Relaxed structures from a DFT study of AlCl3 adsorbed on fluorinated bixbyite In2O3(111), with 3.4 bridging F per nm²

They can include metastable forms and reference structures, such as a clean host or a free molecule. Learned potentials proposed many of the starting structures, and made any amorphous part.

A slab (AlCl3F12In48O66), relaxed in r2SCAN+rVV10 with the first 43 atoms held:
130
Lattice="14.3236 0 0 -7.1618 12.4046 0 0 0 30" pbc="T T F"
F 4.151 0.143 5.001
F 12.12 3.526 5
F 5.206 8.733 5
F -0.077 6.39 5.285
F 1.662 9.144 5.285
F -1.592 9.274 5.285
O 3.451 6.006 5.653
O -3.689 6.41 5.653
O 0.231 12.391 5.653
O 8.844 3.03 5.839
O 5.36 3.228 5.839
O 7.274 6.145 5.839
O 10.521 0.148 5.889
O 2.026 3.216 5.889
O 8.93 9.039 5.889
In -1.907 5.341 6.19
In 3.485 8.084 6.189
In -1.586 11.382 6.19
In 3.672 1.929 6.34
In 7.034 1.99 6.258
In 10.812 2.217 6.339
In 9.079 5.097 6.258
In 5.365 5.315 6.258
In 6.994 8.256 6.339
In -0.003 8.269 6.433
In 1.715 5.209 6.535
In -3.512 8.311 6.535
In 1.789 11.287 6.535
In 0.351 2.24 6.654
In -5.401 10.977 6.654
In 5.042 11.591 6.654
O 1.878 0.639 6.799
O 12.827 1.309 6.797
O 6.772 10.455 6.797
O -0.246 4.362 7.107
O 3.502 10.012 7.106
O -3.265 10.432 7.107
O 5.278 0.785 7.202
O 11.001 4.179 7.202
O 5.2 7.438 7.201
O -1.668 7.31 7.318
O 1.661 7.307 7.317
O -0.001 10.191 7.318
O 7.324 2.262 8.334
O 5.497 4.973 8.344
O 8.738 5.232 8.36
O 10.533 1.845 8.536
O 3.488 2.369 8.515
O 7.469 8.204 8.578
O 1.947 4.882 8.697
O -3.918 8.268 8.729
O 1.949 11.627 8.707
O 0.294 2.019 8.819
O -5.566 11.151 8.806
O 5.246 11.647 8.82
In 2.068 0.88 9.131
In 12.534 1.347 9.126
In 6.882 10.192 9.139
In 5.43 1.309 9.202
In 10.486 4.038 9.211
In 5.599 7.072 9.214
In 0.009 4.134 9.29
In 3.558 10.329 9.3
In -3.567 10.353 9.271
In 7.189 4.152 9.399
In 8.743 1.179 9.46
In 3.842 4.234 9.451
In 1.795 6.925 9.463
In -2.049 7.4 9.477
In 0.233 10.46 9.5
In 8.921 6.989 9.585
O -0.29 6.242 9.776
O 1.878 9.024 9.796
O -1.637 9.512 9.837
O 3.907 0.009 9.892
O -1.925 3.388 9.9
O 5.178 9.047 9.912
O 6.862 0.032 10.113
O 3.783 6.428 10.108
O 10.836 5.922 10.161
O 5.609 3.066 10.371
O 8.894 3.336 10.44
O 7.058 6.076 10.455
O 12.655 0.926 11.253
O 1.658 0.985 11.268
O 7.165 10.499 11.262
O 3.332 4.08 11.448
O -3.988 10.288 11.353
O 9.096 0.782 11.458
O 0.286 3.899 11.458
O 3.609 10.654 11.496
O 9.123 7.392 11.731
O 1.512 6.963 11.799
O -1.835 7.568 11.84
O 0.313 10.161 11.855
In -0.287 5.98 11.958
In 2.082 9.093 11.987
In 0.003 0.003 12.129
In -1.672 2.99 12.051
In 5.347 9.432 12.071
In -1.965 9.629 12.09
In -3.682 12.37 12.055
In 3.494 6.053 12.299
In -3.524 6.276 12.331
In 0.117 12.326 12.31
In 10.839 0.146 12.435
In 1.901 2.921 12.42
In 5.223 3.151 12.446
In 8.772 9.37 12.441
In 8.926 2.767 12.48
In 7.205 6.347 12.561
O -1.94 4.96 12.703
O 3.79 8.136 12.728
O -1.846 11.598 12.733
O 6.99 2.027 12.836
O 5.434 5.227 12.837
O 3.651 1.845 13.001
O 10.91 2.21 12.951
O 8.909 4.915 13.038
O 6.932 8.398 12.963
F 0.026 1.886 13.291
F -5.568 11.46 13.306
F 5.495 11.503 13.299
F -3.695 8.99 13.521
F 2.11 4.768 13.595
F 1.953 11.873 13.624
Al 9.038 5.017 14.803
Cl -3.544 6.273 15.071
Cl 7.331 6.194 15.365
Cl 9.059 3.042 15.555
